Computed properties of RbMg4P3 (R-3m)

This crystal was modelled from RbZn4P3 (R-3m; itself a constructed crystal) by replacing Zn by Mg.

Structure relaxed by r2SCAN in the program VASP. Also run on that structure: the hybrid HSE06 (VASP). Relaxed separately: PBEsol (VASP) and the machine-learned potential MACE-MPA-0.

Computing times, on virtual CPUs of a shared Intel Xeon server
Method | k-points | One run
r2SCAN (VASP) | 11×11×11 | 5.7 min on 6 CPUs
PBEsol (VASP) | 11×11×11 | 4.1 min on 1 CPU
B3PW91 (VASP) | 4×4×4 | 3.7 min on 6 CPUs
HSE06 (VASP) | 10×10×10 | 49 min on 16 CPUs
MACE-MPA-0 | n/a | under 1 s on 1 CPU
One run is the wall time to compute the 8-atom cell from scratch, at fixed geometry with those k-points, plus any analysis of its bands, orbitals and charges, which differs between methods. HSE06 (VASP) takes its exact exchange from every second k-point along each axis. Semilocal runs correct the energies, forces and stresses of B3PW91 (VASP) for a coarse k-mesh, and a single run's time leaves them out.

The formation energy's elemental references include orthorhombic P.

Trigonal, R-3m (No. 166, hexagonal axes), with a = 4.282 Å, c = 36.259 Å
P 3b (0, 0, 1/2), 6c (0, 0, 0.2642)
Mg 6c (0, 0, 0.1962), 6c (0, 0, 0.4153)
Rb 3a (0, 0, 0)

Property | r2SCAN | HSE06 | PBEsol | MACE-MPA-0
Band gap (eV) | 1.56 | 1.91 | 1.10 | n/a
Formation energy (eV/atom) | −0.780 | n/a | −0.627 | −0.641
Volume per atom (Å³) | 23.99 | n/a | 23.69 | 23.89
Bulk modulus (GPa) | n/a | n/a | n/a | 45
Harmonic-mean electron mass (m_e) | 0.364 | n/a | 0.352 | n/a
Harmonic-mean hole mass (m_e) | 0.47 | n/a | 0.40 | n/a

In r2SCAN the gap is indirect; the valence edge is mainly P p; the conduction edge is mainly Mg p, P s and Mg s.

At 0 K, MACE-MPA-0 finds no imaginary vibration in a supercell of 32 atoms.